Relaxed crystal structures

AlPO4 (P21), relaxed in r2SCAN:
{"group": "P2_1", "cell": {"a": 5.106, "b": 8.297, "c": 4.98, "beta": 119.35}, "sites": [["Al", "2a", 0.6703, 0.0625, 0.2433], ["P", "2a", 0.3256, 0.9367, 0.5706], ["O", "2a", 0.6923, 0.2631, 0.3428], ["O", "2a", 0.553, 0.947, 0.4562], ["O", "2a", 0.4207, 0.0458, 0.8508], ["O", "2a", 0.019, -0.0082, 0.3138]]}

AlOF (Pmn21), relaxed in r2SCAN:
{"group": "Pmn2_1", "cell": {"a": 2.861, "b": 4.378, "c": 4.477}, "sites": [["Al", "2a", 0, 0.2988, 0], ["O", "2a", 0, 0.5564, 0.3101], ["F", "2a", 0, 0.9478, 0.7015]]}

Al3OF7 (R3), relaxed in r2SCAN:
{"group": "R3", "cell": {"a": 7.078, "c": 7.727}, "sites": [["Al", "9b", 0.1491, 0.2997, 0.3333], ["O", "3a", 0, 0, 0.3293], ["F", "3a", 0, 0, 0.6764], ["F", "9b", 0.973, 0.2917, 0.8642], ["F", "9b", 0.0186, 0.7086, 0.1356]]}

Al3OF7 (Cmcm), relaxed in r2SCAN:
{"group": "Cmcm", "cell": {"a": 10.655, "b": 5.359, "c": 7.642}, "sites": [["Al", "4a", 0, 0, 0], ["Al", "8g", 0.1361, 0.2762, 0.25], ["O", "4c", 0, 0.0362, 0.25], ["F", "4c", 0, 0.488, 0.25], ["F", "8g", 0.245, 0.5249, 0.25], ["F", "16h", 0.1216, 0.2373, 0.0165]]}

Al5O3F9 (R-3c), relaxed in r2SCAN:
{"group": "R-3c", "cell": {"a": 9.544, "c": 12.658}, "sites": [["Al", "12c", 0, 0, 0.1539], ["Al", "18d", 0.5, 0, 0], ["O", "18e", 0.8417, 0, 0.25], ["F", "18e", 0.3167, 0, 0.25], ["F", "36f", 0.8139, 0.5052, 0.2491]]}

Al3OF7 (Pmn21), relaxed in r2SCAN:
{"group": "Pmn2_1", "cell": {"a": 10.803, "b": 4.5, "c": 4.288}, "sites": [["Al", "4b", 0.1309, 0.9872, 0.02], ["Al", "2a", 0, 0.5239, 0.48], ["O", "2a", 0, 0.8327, 0.2192], ["F", "2a", 0, 0.1885, 0.7692], ["F", "4b", 0.1193, 0.3227, 0.2601], ["F", "4b", 0.1187, 0.6837, 0.7346], ["F", "4b", 0.2554, 0.8522, 0.2602]]}

AlF3 (P6322), relaxed in r2SCAN:
{"group": "P6_322", "cell": {"a": 4.573, "c": 4.283}, "sites": [["Al", "2c", "1/3", "2/3", 0.25], ["F", "6g", 0.3598, 0, 0]]}

Al3OF7 (C2), relaxed in r2SCAN:
{"group": "C2", "cell": {"a": 11.742, "b": 4.522, "c": 10.924, "beta": 133.4}, "sites": [["Al", "4c", 0.8892, 0.4928, 0.0396], ["Al", "4c", 0.8819, 0.51, 0.2926], ["Al", "4c", 0.8805, 0.975, 0.6584], ["O", "4c", 0.983, 0.6671, 0.2362], ["F", "2a", 0, 0.6471, 0], ["F", "2b", 0, 0.658, 0.5], ["F", "4c", 0.0065, 0.1691, 0.1398], ["F", "4c", -0.0016, 0.172, 0.3695], ["F", "4c", 0.7585, 0.313, 0.0727], ["F", "4c", 0.7358, 0.8121, 0.1622], ["F", "4c", 0.7491, 0.3599, 0.3069], ["F", "4c", 0.7539, 0.791, 0.4559]]}

Al7O2F17 (C2), relaxed in r2SCAN:
{"group": "C2", "cell": {"a": 16.178, "b": 4.551, "c": 19.537, "beta": 135.66}, "sites": [["Al", "4c", 0.736, 0.493, 0.3144], ["Al", "4c", 0.7821, 0.5087, 0.1987], ["Al", "4c", 0.8588, 0.9769, 0.0428], ["Al", "4c", 0.9433, 0.4937, 0.8897], ["Al", "4c", 0.9942, 0.5124, 0.7793], ["Al", "4c", 0.07, 0.975, 0.6219], ["Al", "4c", 0.1422, 0.4872, 0.4569], ["O", "4c", 0.0401, 0.6689, 0.8871], ["O", "4c", 0.1702, 0.6656, 0.692], ["F", "2a", 0, 0.6459, 0], ["F", "2b", 0, 0.8555, 0.5], ["F", "4c", 0.0327, 0.1715, 0.9462], ["F", "4c", 0.077, 0.1737, 0.8436], ["F", "4c", 0.1056, 0.6554, 0.7897], ["F", "4c", 0.1345, 0.1713, 0.7362], ["F", "4c", 0.1766, 0.1675, 0.6314], ["F", "4c", 0.2054, 0.6289, 0.574], ["F", "4c", 0.2418, 0.1818, 0.5191], ["F", "4c", 0.8748, 0.3153, 0.7653], ["F", "4c", 0.8816, 0.8137, 0.7094], ["F", "4c", 0.9188, 0.3654, 0.661], ["F", "4c", 0.9541, 0.7986, 0.6031], ["F", "4c", 0.6652, 0.3134, 0.1874], ["F", "4c", 0.6714, 0.8124, 0.1309], ["F", "4c", 0.7083, 0.3623, 0.0805], ["F", "4c", 0.7433, 0.7913, 0.0218], ["F", "4c", 0.9669, 0.2892, 0.5599]]}

Al7O2F17 (Cc), relaxed in r2SCAN:
{"group": "Cc", "cell": {"a": 44.627, "b": 4.799, "c": 5.094, "beta": 91.52}, "sites": [["Al", "4a", 0, 0.7353, 0], ["Al", "4a", 0.0525, 0.6217, 0.2644], ["Al", "4a", 0.111, 0.7428, 0.5754], ["Al", "4a", 0.1884, 0.2493, 0.0519], ["Al", "4a", 0.2665, 0.75, 0.5392], ["Al", "4a", 0.3446, 0.2502, 0.027], ["Al", "4a", 0.4226, 0.7507, 0.5143], ["O", "4a", 0.0146, 0.5361, 0.2862], ["O", "4a", 0.0722, 0.6131, 0.5635], ["F", "4a", 0.993, 0.0337, 0.222], ["F", "4a", 0.0429, 0.1214, 0.5323], ["F", "4a", 0.1019, 0.0461, 0.78], ["F", "4a", 0.1212, 0.5471, 0.8639], ["F", "4a", 0.1494, 0.1432, 0.059], ["F", "4a", 0.1809, 0.5433, 0.2609], ["F", "4a", 0.196, 0.0437, 0.3429], ["F", "4a", 0.2274, 0.6538, 0.5453], ["F", "4a", 0.259, 0.0439, 0.7479], ["F", "4a", 0.2738, 0.544, 0.8306], ["F", "4a", 0.3055, 0.1544, 0.0331], ["F", "4a", 0.3371, 0.5438, 0.2357], ["F", "4a", 0.3519, 0.0438, 0.3182], ["F", "4a", 0.3836, 0.6523, 0.5207], ["F", "4a", 0.4147, 0.042, 0.7248], ["F", "4a", 0.4303, 0.5411, 0.8033], ["F", "4a", 0.4613, 0.1404, 0.0081]]}

Al7O2F17 (C2/c), relaxed in r2SCAN:
{"group": "C2/c", "cell": {"a": 46.912, "b": 4.934, "c": 5.075, "beta": 96.46}, "sites": [["Al", "8f", 0.0376, 0.2512, 0.2984], ["Al", "8f", 0.1062, 0.1552, 0.4886], ["Al", "8f", 0.1747, 0.2513, 0.4409], ["Al", "4d", 0.25, 0.25, 0.5], ["O", "8f", 0.1062, 0.1403, 0.8197], ["F", "4e", 0, 0.1687, 0.25], ["F", "8f", 0.0315, 0.4677, 0.5732], ["F", "8f", 0.0438, -0.0314, 0.5253], ["F", "8f", 0.0755, 0.3347, 0.3495], ["F", "8f", 0.1369, 0.3346, 0.4134], ["F", "8f", 0.1686, 0.9685, 0.6549], ["F", "8f", 0.1808, 0.4675, 0.7287], ["F", "8f", 0.2123, 0.1695, 0.4708], ["F", "8f", 0.244, 0.5344, 0.7111]]}
